Relaxed point defects in InS (Pnnm)

Each is one defect in a periodic cell, named by the atoms that it adds and removes. Nearby atoms may have rearranged, and its site needn't be the most stable one. Unless it was free, the lattice is the bulk crystal's, which may come from another functional.

One In vacancy (In23S24, charge -1), relaxed in r2SCAN:
47
Lattice="9.4059 0 3.9639 4.703 10.6586 0 0 0 11.8916" pbc="T T T"
In 2.888 4.015 1.99
S 7.174 8.975 1.964
S 2.399 1.625 2.059
In 6.627 6.517 2.09
In 0.767 1.298 3.876
In 5.137 1.381 3.945
In 13.227 8.805 3.941
In 8.754 9.473 3.941
S 9.297 3.446 3.971
S 4.525 3.821 3.971
S 4.956 7.026 3.957
S 9.613 7.079 3.964
In 4.261 9.438 3.981
In 7.735 3.972 5.805
In 2.958 4.153 5.936
In 6.519 6.516 5.93
S 7.209 8.972 5.926
S 2.229 1.744 5.957
S 6.7 1.683 5.98
In 11.067 6.523 5.995
S 11.955 8.974 5.99
S 9.204 3.618 7.886
S 4.492 3.836 7.923
S 4.966 7.02 7.914
In 4.275 9.436 7.85
In 8.753 9.478 7.91
In 0.758 1.306 8.017
In 5.09 1.405 7.972
S 9.57 7.067 7.964
In 6.611 6.561 9.804
S 2.355 1.63 9.871
S 6.742 1.683 9.922
In 2.859 4.02 9.907
In 7.673 3.986 9.878
In 11.179 6.674 9.914
S 7.153 9.008 9.881
S 12.035 9.028 9.88
In 5.165 1.358 11.918
S 9.189 3.628 11.889
S 4.45 3.752 11.881
S 5.099 6.802 11.893
S 9.578 7.115 11.86
In 8.673 9.51 11.871
In 11.058 6.535 13.819
S 11.979 8.961 13.773
S 6.75 1.668 13.885
In 7.783 3.967 14.004

One In vacancy (In23S24, charge -3), relaxed in r2SCAN:
47
Lattice="9.4059 0 3.9639 4.703 10.6586 0 0 0 11.8916" pbc="T T T"
In 6.433 6.539 1.933
In 2.883 4.007 2.003
S 7.308 8.923 1.997
S 2.387 1.615 2.091
In 0.723 1.228 3.883
In 5.166 1.312 3.931
S 9.219 3.444 3.943
S 4.533 3.759 3.987
S 9.664 6.95 3.971
S 4.955 7.045 3.979
In 8.926 9.347 3.951
In 7.71 3.991 5.816
In 2.955 4.089 5.939
In 11.249 6.592 5.949
S 7.312 8.952 5.917
S 11.935 8.962 5.928
S 2.184 1.693 5.968
S 6.698 1.682 5.986
In 6.525 6.551 5.95
S 9.16 3.575 7.904
S 4.495 3.778 7.918
S 4.951 7.048 7.92
S 9.619 6.951 7.923
In 8.873 9.358 7.899
In 13.481 9.42 7.851
In 0.702 1.234 8.035
In 5.092 1.336 7.969
S 2.335 1.621 9.857
S 6.724 1.666 9.925
In 2.828 4.015 9.89
In 7.601 4.012 9.889
In 11.149 6.597 9.909
S 7.286 8.924 9.866
S 11.952 8.978 9.875
In 6.407 6.56 9.976
In 5.121 1.319 11.909
S 9.152 3.582 11.88
S 4.431 3.724 11.868
S 9.588 6.978 11.873
S 4.91 7.093 11.91
In 8.79 9.39 11.884
In 13.463 9.423 11.911
In 4.415 9.914 11.855
In 11.204 6.604 13.845
S 11.904 8.973 13.821
S 6.729 1.693 13.853
In 7.717 4.037 13.973

One In vacancy (In23S24, charge -2, atomic moments summing to 0.6 μB), relaxed in r2SCAN:
47
Lattice="9.4059 0 3.9639 4.703 10.6586 0 0 0 11.8916" pbc="T T T"
In 2.881 4.015 1.992
In 6.508 6.52 2
S 7.23 8.946 1.977
S 2.386 1.622 2.074
In 0.742 1.262 3.881
In 5.142 1.347 3.937
In 8.83 9.41 3.948
S 9.255 3.439 3.957
S 4.525 3.792 3.974
S 4.952 7.038 3.973
S 9.633 7.017 3.968
In 7.717 3.975 5.81
In 2.954 4.129 5.932
In 6.525 6.529 5.939
S 7.257 8.96 5.922
S 11.974 8.969 5.927
S 2.211 1.723 5.959
S 6.685 1.68 5.987
In 11.187 6.576 5.951
S 9.18 3.597 7.895
S 4.49 3.812 7.916
S 4.958 7.033 7.915
S 9.614 7.021 7.929
In 8.803 9.415 7.907
In 13.558 9.433 7.891
In 0.732 1.263 8.018
In 5.068 1.373 7.979
S 2.356 1.622 9.851
S 6.727 1.673 9.923
In 2.844 4.02 9.899
In 7.638 3.994 9.885
In 6.49 6.545 9.9
In 11.159 6.639 9.914
S 7.209 8.957 9.882
S 11.993 9.006 9.878
In 5.144 1.337 11.916
S 9.173 3.602 11.884
S 4.442 3.736 11.875
S 4.953 6.93 11.897
S 9.601 7.058 11.885
In 4.196 9.354 11.867
In 13.563 9.429 11.868
In 8.722 9.453 11.877
S 11.99 8.964 13.835
S 6.736 1.681 13.871
In 11.159 6.585 13.856
In 7.75 4.003 13.988

One S vacancy (In24S23, charge +2), relaxed in r2SCAN:
47
Lattice="9.4059 0 3.9639 4.703 10.6586 0 0 0 11.8916" pbc="T T T"
S 2.249 1.659 1.922
In 6.404 6.562 1.99
S 7.169 8.969 1.953
In 2.34 4.082 2.41
S 4.402 3.705 3.875
In 8.761 9.441 3.933
In 0.717 1.176 3.968
In 5.203 1.321 3.97
S 9.204 3.634 3.951
S 4.905 6.996 3.991
S 9.589 7.063 3.956
S 2.253 1.71 5.945
In 3.017 4.14 5.94
In 7.638 4.058 5.912
In 6.515 6.599 5.933
In 11.107 6.725 5.941
S 7.247 8.997 5.943
S 11.989 9.03 5.912
S 6.773 1.719 5.965
S 9.33 3.617 7.842
S 4.957 6.928 7.924
In 4.292 9.32 7.904
In 8.805 9.435 7.936
In 13.531 9.38 7.919
In 0.789 1.171 7.959
In 5.248 1.325 7.972
S 4.421 3.698 7.99
S 9.605 7.062 7.974
In 2.393 4.096 9.479
S 6.879 1.79 9.934
In 7.864 4.131 9.926
In 6.48 6.557 9.914
In 11.197 6.655 9.917
S 7.161 8.982 9.877
S 12.015 9.032 9.947
S 2.284 1.685 10.029
In 5.735 0.742 11.885
In 0.581 1.235 11.901
S 4.867 6.863 11.872
S 9.58 6.977 11.868
In 4.174 9.328 11.866
In 8.669 9.292 11.86
S 9.377 3.598 11.959
S 12.026 9.048 13.804
S 6.806 1.743 13.882
In 7.696 4.098 13.863
In 11.125 6.739 13.876

One S vacancy (In24S23, charge -2), relaxed in r2SCAN:
47
Lattice="9.4059 0 3.9639 4.703 10.6586 0 0 0 11.8916" pbc="T T T"
In 3.235 3.847 1.305
S 2.061 1.611 1.94
In 6.538 6.565 2.011
S 7.238 8.951 1.951
S 4.426 3.614 3.793
In 0.587 1.265 3.93
In 4.145 9.365 3.907
In 8.819 9.415 3.916
In 5.347 1.292 3.991
S 9.246 3.677 4.034
S 4.948 6.968 3.981
S 9.646 7.05 3.961
S 2.151 1.697 5.924
In 2.965 4.088 5.862
In 11.279 6.399 5.904
S 11.999 8.887 5.911
S 7.25 9.006 5.919
In 7.645 4.068 5.976
In 6.508 6.613 5.95
S 6.791 1.705 6.069
In 0.613 1.283 7.928
S 4.928 7.018 7.905
S 9.646 7.029 7.888
In 8.804 9.406 7.927
S 4.318 3.693 8.019
S 9.182 3.661 7.956
In 5.171 1.344 8.061
S 2.125 1.656 9.945
In 7.622 4.043 9.908
In 6.526 6.596 9.868
In 11.144 6.611 9.897
S 7.193 8.995 9.865
S 11.968 9.001 9.855
S 6.644 1.768 10.093
In 2.89 4.099 10.254
S 9.552 7.071 11.818
In 8.888 9.556 11.843
S 9.195 3.66 11.879
S 4.977 6.849 11.894
In 4.14 9.262 11.868
In 13.518 9.415 11.855
In 5.106 1.637 12.261
In 11.096 6.586 13.77
S 11.979 8.966 13.834
In 7.709 4.028 13.948
S 7.121 1.604 14.058
In 9.896 1.197 15.821

One S vacancy (In24S23, charge -4), relaxed in r2SCAN:
47
Lattice="9.4059 0 3.9639 4.703 10.6586 0 0 0 11.8916" pbc="T T T"
In 3.166 3.909 1.469
In 6.573 6.579 2.042
S 7.238 8.966 1.974
S 2.018 1.606 2.079
S 4.497 3.618 3.831
In 5.314 1.253 3.852
In 8.807 9.389 3.925
S 9.144 3.62 4
S 4.954 6.955 3.993
S 9.562 7.028 4.046
In 13.503 9.334 4.008
In 2.958 4.076 5.79
S 6.914 1.55 5.863
S 2.049 1.719 5.948
In 7.463 4 5.927
In 6.547 6.636 5.946
S 7.207 9.061 5.931
S 11.943 8.9 5.977
In 11.109 6.393 6.103
S 4.633 3.668 7.625
In 5.319 1.289 7.856
S 9.1 3.724 7.878
S 4.959 7.006 7.926
In 13.509 9.339 7.931
In 9.823 1.285 7.967
In 8.676 9.505 7.99
S 9.461 7.133 8.064
S 6.927 1.615 9.795
In 7.527 4.037 9.854
In 6.541 6.645 9.908
S 11.986 8.922 9.945
S 7.084 9.085 9.915
S 2.15 1.839 9.96
In 11.053 6.566 9.979
In 3.797 4.137 10.341
In 4.987 1.724 11.803
S 9.117 3.684 11.833
In 0.627 1.216 11.895
S 9.569 7.022 11.95
In 8.952 9.526 11.857
In 9.985 1.326 12.002
S 5.01 6.944 11.955
In 13.518 9.401 11.974
S 6.884 1.66 13.793
In 7.671 4.022 13.907
In 11.183 6.319 13.922
S 11.979 8.884 13.926

One S vacancy (In24S23, charge +1, atomic moments summing to 0.6 μB), relaxed in r2SCAN:
47
Lattice="9.4059 0 3.9639 4.703 10.6586 0 0 0 11.8916" pbc="T T T"
S 2.268 1.635 1.91
In 6.383 6.57 1.981
S 7.127 8.982 1.962
In 2.337 4.072 2.426
S 4.426 3.709 3.88
In 8.746 9.44 3.936
In 0.715 1.192 3.951
In 5.219 1.32 3.981
S 9.224 3.653 3.959
S 4.874 7 3.985
S 9.569 7.06 3.951
S 2.254 1.7 5.937
In 3.016 4.129 5.934
In 7.642 4.058 5.924
In 6.495 6.595 5.925
In 11.156 6.735 5.911
S 11.958 9.081 5.911
S 6.799 1.711 5.975
S 7.23 8.995 5.952
S 9.368 3.64 7.826
S 4.929 6.914 7.917
In 4.303 9.314 7.899
In 8.806 9.427 7.941
In 13.519 9.394 7.91
In 0.773 1.175 7.952
In 5.274 1.317 7.994
S 4.428 3.693 7.983
S 9.625 7.056 7.964
In 2.376 4.084 9.458
In 7.848 4.132 9.904
In 6.471 6.582 9.927
In 11.201 6.652 9.923
S 7.142 9.018 9.874
S 12.01 9.036 9.946
S 2.296 1.66 10.015
S 6.897 1.77 9.952
In 5.785 0.674 11.901
In 0.59 1.247 11.889
S 4.812 6.87 11.88
S 9.578 6.94 11.88
In 4.159 9.347 11.872
In 8.663 9.261 11.871
S 9.388 3.603 11.961
S 12.023 9.069 13.796
S 6.812 1.757 13.897
In 7.704 4.109 13.87
In 11.15 6.738 13.896

One S vacancy (In24S23, charge -1, atomic moments summing to 0.6 μB), relaxed in r2SCAN:
47
Lattice="9.4059 0 3.9639 4.703 10.6586 0 0 0 11.8916" pbc="T T T"
In 3.225 3.9 1.401
S 2.11 1.625 1.977
In 6.512 6.565 2.012
S 7.238 8.949 1.962
S 4.428 3.638 3.806
In 8.817 9.401 3.936
In 0.607 1.255 3.962
In 5.297 1.291 3.981
S 9.195 3.604 3.999
S 4.932 6.978 3.983
S 9.645 7.024 3.965
S 2.176 1.693 5.945
In 2.95 4.092 5.867
In 11.284 6.441 5.898
S 11.988 8.91 5.918
S 7.257 8.984 5.929
S 6.787 1.694 6.029
In 7.635 4.054 5.969
In 6.488 6.597 5.957
In 0.638 1.284 7.948
S 4.931 7.026 7.927
S 9.675 7.001 7.888
In 8.847 9.385 7.905
In 13.537 9.374 7.895
In 5.196 1.327 8.021
S 9.178 3.638 7.951
S 4.366 3.691 7.986
In 7.646 4.052 9.916
In 6.523 6.597 9.884
In 11.169 6.621 9.904
S 7.255 8.983 9.869
S 11.964 9.016 9.885
S 2.177 1.668 9.963
S 6.632 1.78 10.083
In 2.93 4.101 10.159
S 9.583 7.051 11.85
In 0.576 1.181 11.901
S 9.212 3.659 11.896
S 4.961 6.886 11.889
In 4.126 9.299 11.879
In 13.528 9.423 11.872
In 8.858 9.498 11.87
In 5.004 1.578 12.114
In 11.131 6.619 13.817
S 6.904 1.658 13.917
In 7.679 4.03 13.918
S 11.975 8.996 13.851

One S vacancy (In24S23, charge -3, atomic moments summing to 0.6 μB), loosely relaxed in r2SCAN:
47
Lattice="9.4059 0 3.9639 4.703 10.6586 0 0 0 11.8916" pbc="T T T"
In 3.265 3.884 1.523
S 2.037 1.62 2.05
In 6.541 6.581 2.038
S 7.234 8.963 1.981
In 5.356 1.234 3.921
S 4.522 3.6 3.863
In 8.821 9.379 3.925
S 9.157 3.634 4.017
S 4.93 6.953 3.999
S 9.609 7.018 3.982
In 13.509 9.362 3.957
In 2.938 4.074 5.795
S 2.096 1.699 5.935
In 11.2 6.422 5.948
S 11.971 8.904 5.939
S 7.222 9.012 5.913
S 6.899 1.556 5.951
In 7.495 3.994 5.96
In 6.508 6.605 5.968
S 4.582 3.692 7.657
In 5.233 1.299 7.909
In 9.89 1.259 7.939
S 4.953 7.042 7.943
S 9.56 7.052 7.938
In 13.508 9.339 7.927
In 8.751 9.428 7.929
In 0.631 1.32 8.02
S 9.057 3.651 7.956
S 2.201 1.842 9.949
In 7.496 4.019 9.918
In 6.539 6.641 9.924
In 11.07 6.571 9.929
S 11.952 8.947 9.917
S 7.185 9.056 9.891
S 6.646 1.681 9.993
In 3.689 4.207 10.231
In 0.63 1.242 11.859
S 9.125 3.667 11.852
S 4.994 6.973 11.937
S 9.535 7.033 11.876
In 13.491 9.437 11.928
In 8.917 9.514 11.871
In 4.901 1.673 12.049
In 11.183 6.408 13.821
S 6.926 1.655 13.86
In 7.677 4.032 13.923
S 11.954 8.94 13.882

One interstitial In atom (In25S24, charge +1), loosely relaxed in r2SCAN:
49
Lattice="9.4059 0 3.9639 4.703 10.6586 0 0 0 11.8916" pbc="T T T"
S 2.227 1.746 1.994
In 3.179 4.127 2
In 6.451 6.623 1.998
S 7.272 8.97 1.962
In 8.799 9.368 3.947
In 5.291 1.222 4.002
In 0.637 1.343 3.974
S 8.494 3.208 3.97
S 4.598 3.649 4.017
In 10.521 4.515 3.954
S 9.92 7.049 3.955
S 4.902 7.061 3.972
In 2.97 4.117 5.938
S 7.254 8.963 5.915
S 12.027 9.109 5.945
S 2.194 1.738 5.968
In 6.418 6.611 5.964
S 6.768 1.57 6.073
In 7.307 3.998 6.164
In 11.439 6.726 6.153
In 0.639 1.34 7.943
S 4.617 3.66 7.863
S 9.167 3.693 7.884
S 9.638 7.022 7.93
In 8.763 9.368 7.939
In 13.577 9.487 7.941
In 5.239 1.198 8.018
S 4.894 7.056 7.953
S 6.886 1.662 9.907
S 2.219 1.781 9.924
In 7.661 4.059 9.905
In 3.192 4.167 9.876
In 6.472 6.585 9.917
In 11.182 6.638 9.9
S 7.182 8.986 9.895
S 11.993 9.016 9.888
In 5.284 1.192 11.83
In 8.795 9.366 11.83
In 13.577 9.483 11.848
In 0.733 1.151 11.907
S 4.737 3.668 11.884
S 9.154 3.688 11.922
S 4.895 6.989 11.899
S 9.629 7.011 11.874
In 4.154 9.37 11.859
In 11.439 6.74 13.637
In 7.316 4 13.652
S 6.746 1.581 13.827
S 12.005 9.131 13.819

One interstitial In atom (In25S24, charge +3), loosely relaxed in r2SCAN:
49
Lattice="9.4059 0 3.9639 4.703 10.6586 0 0 0 11.8916" pbc="T T T"
S 7.612 8.933 1.806
S 1.789 1.732 1.851
In 2.918 4.045 1.945
In 6.38 6.685 1.963
In 9.12 1.504 3.949
S 4.456 3.65 3.904
S 9.05 3.93 3.945
In 5.254 1.309 3.977
S 9.6 7.035 3.97
S 4.915 7.095 3.971
In 8.875 9.427 4.032
In 13.292 9.371 3.983
S 2.141 1.617 5.95
S 6.918 1.746 5.89
In 2.972 3.963 5.939
In 7.568 4.19 5.999
In 11.088 6.541 5.968
In 6.448 6.684 5.978
S 7.269 9.036 5.963
S 11.805 8.977 5.981
In 5.412 1.243 7.944
S 4.493 3.563 7.948
S 9.212 3.674 7.887
In 4.164 9.337 7.945
In 8.929 9.398 7.856
In 13.401 9.416 7.928
In 9.886 1.261 8.019
S 4.97 7.003 8.021
S 9.603 6.983 7.989
S 7.012 1.68 9.894
In 3.015 3.984 9.949
In 7.734 4.117 9.911
In 11.244 6.451 9.87
In 6.515 6.617 9.982
S 11.898 8.902 9.996
S 1.821 1.715 10.102
S 7.61 8.944 10.063
In 9.941 1.224 11.841
In 9.716 9.141 11.831
In 2.393 0.02 11.93
In 5.522 1.297 11.889
S 4.533 3.579 11.92
S 9.218 3.614 11.91
S 9.759 6.716 11.922
S 4.877 7.092 11.88
In 7.576 4.194 13.783
S 11.856 8.935 13.796
S 6.955 1.724 13.967
In 11.23 6.471 13.978

One interstitial In atom (In25S24, charge -1), relaxed in r2SCAN:
49
Lattice="9.4059 0 3.9639 4.703 10.6586 0 0 0 11.8916" pbc="T T T"
In 0.489 1.09 0.087
In 2.989 3.992 1.687
S 2.084 1.607 2.02
S 7.245 8.993 2.026
In 6.564 6.573 2.074
S 4.448 3.565 3.809
In 5.37 1.213 3.966
S 8.807 3.437 3.974
S 4.981 6.974 4.031
In 13.429 9.221 4.001
In 4.131 9.331 4.001
In 8.729 9.462 4.065
S 9.335 7.033 4.277
In 2.965 4.037 5.816
S 7.032 1.445 5.907
In 6.727 6.653 5.865
S 2.081 1.703 6.017
S 11.92 8.87 6.016
S 7.123 9.13 6.017
In 7.353 3.961 6.114
In 11.096 6.479 6.162
S 4.886 3.553 7.428
In 5.434 1.141 7.845
S 9.104 3.633 7.936
In 0.552 1.246 8.043
In 9.943 1.255 7.974
S 5.159 7.028 7.973
In 8.735 9.439 7.96
S 9.426 7.022 8.086
In 4.172 4.911 9.625
S 6.93 1.557 9.87
S 7.143 9.203 9.919
S 2.072 1.772 10.037
In 7.584 3.989 9.971
In 11.096 6.543 9.968
In 6.843 6.72 9.983
S 11.957 8.894 9.961
S 9.32 7.045 11.75
In 5.468 1.163 11.935
S 9.127 3.63 11.929
S 5.074 6.959 11.909
In 8.713 9.492 11.902
In 13.503 9.315 11.974
S 5.142 3.608 12.127
In 7.333 3.904 13.739
S 7.02 1.376 13.936
In 10.681 6.585 13.901
S 11.857 8.816 13.906
In 11.162 4.104 15.004

One interstitial In atom (In25S24, charge -3), loosely relaxed in r2SCAN:
49
Lattice="9.4059 0 3.9639 4.703 10.6586 0 0 0 11.8916" pbc="T T T"
S 7.071 9.218 1.872
S 2.191 1.74 1.984
In 3.364 4.149 2.129
In 6.7 6.706 2.1
In 0.613 1.346 3.941
S 8.766 3.444 3.935
S 8.848 7.038 3.929
In 8.58 9.497 3.928
In 5.488 1.097 4.032
In 10.867 4.829 3.966
S 4.981 7.034 3.993
In 4.169 9.405 3.98
S 4.924 3.533 4.174
In 6.733 6.712 5.844
In 3.132 4.114 5.942
S 7.101 1.39 5.985
S 2.182 1.795 5.976
S 11.962 8.972 5.976
S 7.095 9.231 6.007
In 7.234 3.955 6.07
In 10.969 6.654 6.099
S 4.97 3.606 7.703
In 5.48 1.14 7.896
S 9.064 3.665 7.916
S 5.057 7.029 7.9
In 4.151 9.364 7.945
In 0.578 1.3 7.96
In 8.667 9.49 7.982
S 9.346 7.071 8.097
In 3.319 4.107 9.767
S 7.025 1.494 9.877
S 2.144 1.697 9.92
In 7.499 3.996 9.945
In 11.084 6.573 9.932
In 6.608 6.652 9.914
S 11.961 8.924 9.913
S 7.047 9.152 9.896
S 9.328 7.091 11.75
In 8.676 9.507 11.813
In 0.628 1.196 11.91
In 5.45 1.186 11.876
S 5.101 3.633 11.873
S 9.122 3.663 11.884
S 5.021 6.987 11.927
In 4.121 9.308 11.893
In 7.272 3.98 13.645
In 11.064 6.647 13.66
S 6.977 1.459 13.894
S 11.913 9.026 13.862

One interstitial In atom (In25S24, charge +2, atomic moments summing to 0.7 μB), relaxed in r2SCAN:
49
Lattice="9.4059 0 3.9639 4.703 10.6586 0 0 0 11.8916" pbc="T T T"
S 1.77 1.803 1.92
S 7.628 8.888 1.885
In 2.943 4.041 1.967
In 6.405 6.681 1.977
In 9.174 1.525 3.947
S 4.495 3.634 3.922
S 9.037 3.948 3.94
In 5.276 1.277 3.99
S 9.67 7.018 4.003
S 4.906 7.086 3.974
In 8.894 9.395 4.043
In 13.362 9.405 3.979
S 2.14 1.633 5.944
S 6.934 1.733 5.904
In 2.983 3.975 5.933
In 7.566 4.184 6.004
In 11.191 6.559 5.968
In 6.433 6.675 5.979
S 7.272 9.019 5.964
S 11.867 9.002 5.976
In 5.383 1.223 7.921
S 4.512 3.571 7.934
S 9.144 3.701 7.939
S 9.659 6.96 7.941
In 4.138 9.37 7.927
In 8.936 9.359 7.864
In 9.866 1.303 8.021
S 4.93 7.02 7.998
In 13.431 9.431 7.95
S 6.945 1.654 9.897
In 3.01 3.982 9.929
In 7.616 4.102 9.912
In 11.245 6.457 9.864
S 1.783 1.777 10.004
In 6.489 6.633 9.954
S 7.622 8.89 10.01
S 11.883 8.912 9.974
In 9.913 1.259 11.815
In 2.424 0.057 11.922
In 5.46 1.248 11.898
S 4.524 3.558 11.912
S 9.138 3.633 11.871
S 9.775 6.679 11.931
S 4.89 7.103 11.89
In 9.671 9.103 11.885
In 7.544 4.169 13.782
S 11.879 8.947 13.817
S 6.938 1.702 13.953
In 11.268 6.484 13.984

One interstitial In atom (In25S24, charge -2, atomic moments summing to 0.6 μB), loosely relaxed in r2SCAN:
49
Lattice="9.4059 0 3.9639 4.703 10.6586 0 0 0 11.8916" pbc="T T T"
S 2.163 1.655 1.973
In 3.054 4.047 1.977
S 7.186 9.091 1.981
In 6.588 6.647 2.056
In 5.382 1.192 4.021
S 8.855 3.519 3.957
S 4.662 3.615 3.984
S 4.938 7.033 3.993
In 8.658 9.476 4.029
S 9.022 7.021 4.392
S 7.043 1.462 5.938
In 3.059 4.142 5.933
In 6.684 6.725 5.869
S 2.142 1.802 5.962
S 11.94 9.04 5.95
S 7.027 9.257 6.011
In 7.241 3.994 6.087
In 11.119 6.684 6.185
S 4.915 3.611 7.669
In 5.448 1.145 7.88
In 0.586 1.326 7.943
In 9.974 1.335 7.919
S 9.099 3.688 7.892
In 13.546 9.413 7.939
S 5.041 7.073 7.954
S 9.375 7.068 8.04
In 8.643 9.486 7.966
S 2.178 1.604 9.91
S 6.929 1.572 9.914
In 3.422 3.873 9.867
In 7.59 4.019 9.927
In 11.035 6.592 9.899
S 11.953 8.949 9.913
In 6.608 6.633 9.988
S 7.116 9.099 9.952
S 9.401 7.005 11.828
In 0.6 1.228 11.882
S 9.124 3.674 11.936
S 4.959 6.969 11.935
In 4.125 9.333 11.868
In 8.764 9.399 11.88
In 13.532 9.447 11.905
In 5.421 1.145 11.959
S 4.951 3.603 12.073
In 11.816 6.523 13.067
In 7.295 3.95 13.734
S 11.932 8.969 13.864
S 6.976 1.435 13.952
In 10.742 5.236 15.442

One interstitial S atom (In24S25, charge +2), loosely relaxed in r2SCAN:
49
Lattice="9.4059 0 3.9639 4.703 10.6586 0 0 0 11.8916" pbc="T T T"
In 6.324 6.559 2.033
S 7.132 8.984 2.017
S 2.249 1.645 2.064
In 2.856 4.08 2.138
In 8.821 9.39 3.949
In 0.648 1.238 3.998
S 9.313 3.693 4.033
S 4.785 6.975 3.987
S 9.585 7.001 3.969
In 13.395 9.423 3.953
In 5.27 1.275 4.073
S 4.472 3.644 4.06
In 9.857 1.258 4.283
In 6.408 6.571 5.909
S 7.183 8.955 5.871
S 11.882 9.003 5.949
S 2.126 1.642 6.036
S 6.962 1.69 5.983
In 7.686 4.104 5.993
In 11.143 6.609 5.968
In 2.931 4.031 6.058
S 4.729 6.847 7.833
In 8.805 9.343 7.801
S 9.346 3.679 7.889
S 9.591 6.971 7.947
In 13.476 9.402 7.926
In 5.421 1.158 7.985
S 4.501 3.517 8.041
S 6.962 8.836 9.588
In 6.279 6.436 9.792
In 7.918 4.194 9.901
In 11.228 6.604 9.87
S 11.876 9.027 9.895
S 7.185 1.748 9.967
In 2.99 4.12 9.969
S 2.236 1.613 10.262
S 4.001 0.61 10.736
In 9.637 1.204 11.598
In 8.201 8.933 11.716
S 9.608 6.94 11.858
S 4.931 7.112 11.866
In 13.463 9.255 11.902
In 5.685 1.961 11.959
S 9.314 3.649 12.028
S 4.504 4.041 12.011
S 11.868 9.02 13.845
In 11.126 6.62 13.9
S 6.932 1.736 14.021
In 7.749 4.162 14.004

One interstitial S atom (In24S25, charge +4), loosely relaxed in r2SCAN:
49
Lattice="9.4059 0 3.9639 4.703 10.6586 0 0 0 11.8916" pbc="T T T"
S 2.363 1.719 1.66
In 3.122 4.215 1.946
In 6.461 6.558 2.29
S 7.069 9.045 2.301
In 13.402 9.267 3.928
In 5.268 1.252 4.005
S 4.457 3.602 3.98
S 9.275 3.739 4.006
S 9.533 6.98 3.98
In 9.378 1.294 4.115
S 4.763 6.868 4.084
In 8.848 9.392 4.073
S 6.985 1.689 5.89
In 11.082 6.549 5.935
S 11.926 8.917 5.917
S 2.106 1.606 5.999
In 2.889 4.012 5.967
In 7.661 4.12 5.961
In 6.442 6.599 5.98
S 7.221 8.969 5.975
S 9.454 3.569 7.757
In 8.943 9.357 7.829
In 5.401 1.215 7.864
S 4.529 3.562 7.899
S 4.788 6.867 7.903
S 9.614 6.938 7.937
In 13.432 9.237 7.933
In 9.787 1.13 8.173
In 6.574 6.534 9.608
S 7.161 9.017 9.577
S 7.125 1.724 9.838
In 8.02 4.167 9.812
In 3.094 4.227 9.861
In 11.191 6.58 9.914
S 11.84 8.992 9.921
S 2.238 1.763 10.226
In 9.697 1.141 11.669
S 3.225 0.94 11.836
In 5.706 1.963 11.83
S 4.719 4.169 11.835
S 9.54 6.883 11.894
S 5.495 7.269 11.872
In 7.833 8.648 11.902
In 13.42 9.232 11.91
S 9.331 3.593 11.97
S 6.916 1.711 13.934
In 7.757 4.135 13.929
In 11.053 6.592 13.896
S 11.865 8.963 13.877

One interstitial S atom (In24S25, charge -2), relaxed in r2SCAN:
49
Lattice="9.4059 0 3.9639 4.703 10.6586 0 0 0 11.8916" pbc="T T T"
In 0.816 1.521 0.072
In 2.995 4.065 1.907
In 6.536 6.61 1.991
S 7.353 8.97 2.021
S 2.415 1.549 2.141
S 7.894 2.855 3.914
In 0.726 1.285 3.988
In 5.669 1.391 4.016
S 4.54 3.68 3.976
S 5.008 7.058 3.993
S 9.789 7.123 4.006
In 4.198 9.458 3.959
In 9.065 9.515 3.965
S 10.567 4.022 4.106
In 3.004 4.137 5.938
S 7.34 9.034 5.879
S 12.115 9.115 5.909
S 2.214 1.748 6
In 6.585 6.646 5.951
In 11.43 6.696 6.007
In 7.5 4.002 6.098
S 6.754 1.602 6.396
In 0.586 1.321 7.908
S 9.284 3.676 7.898
S 4.938 7.055 7.875
S 9.665 7.075 7.912
S 4.439 3.752 7.994
In 8.762 9.405 7.953
In 5.042 1.316 8.108
S 2.252 1.648 9.801
S 6.842 1.668 9.888
In 7.655 4.028 9.852
In 6.407 6.535 9.892
In 11.181 6.642 9.888
S 7.12 8.946 9.862
S 11.998 9.021 9.862
In 2.823 4.144 10.051
In 5.107 1.252 11.694
S 4.668 3.729 11.829
In 8.694 9.394 11.807
S 9.177 3.703 11.876
S 4.96 7.07 11.917
S 9.64 7.082 11.859
In 4.353 9.547 11.872
In 13.541 9.453 11.856
S 6.727 1.497 13.484
In 7.312 3.947 13.607
In 11.275 6.725 13.826
S 12.086 9.089 13.879

One interstitial S atom (In24S25, charge +1, atomic moments summing to 0.7 μB), loosely relaxed in r2SCAN:
49
Lattice="9.4059 0 3.9639 4.703 10.6586 0 0 0 11.8916" pbc="T T T"
S 2.19 1.648 2.019
In 6.294 6.547 2.025
S 7.112 8.952 2.035
In 2.876 4.057 2.057
In 13.422 9.443 3.948
In 0.59 1.275 3.999
S 4.467 3.643 4.009
S 4.777 6.979 3.994
S 9.607 7.016 3.969
In 8.792 9.384 3.963
In 5.257 1.268 4.066
In 9.876 1.297 4.146
S 9.251 3.732 4.062
In 6.375 6.573 5.943
S 7.185 8.945 5.906
S 11.898 9.005 5.94
S 2.136 1.649 5.999
S 6.887 1.688 6.008
In 2.932 4.033 6.014
In 7.622 4.089 5.995
In 11.163 6.603 5.961
S 9.325 3.715 7.865
S 4.705 6.904 7.859
In 8.785 9.344 7.878
In 13.485 9.415 7.913
S 4.477 3.543 8.009
S 9.624 6.983 7.956
In 5.365 1.167 8.057
S 6.995 8.816 9.694
In 6.246 6.452 9.823
S 7.168 1.763 9.869
In 2.955 4.093 9.946
In 7.852 4.191 9.856
In 11.26 6.615 9.876
S 11.904 9.039 9.891
S 1.984 1.735 10.029
S 4.19 0.422 10.89
In 8.345 8.915 11.805
In 9.922 1.23 11.861
In 5.78 1.851 11.95
S 9.645 6.874 11.878
S 4.85 7.078 11.884
In 13.483 9.346 11.882
S 9.228 3.657 11.96
S 4.518 3.939 11.955
S 11.879 9.041 13.836
In 11.188 6.632 13.915
In 7.75 4.178 13.983
S 6.973 1.749 14.053
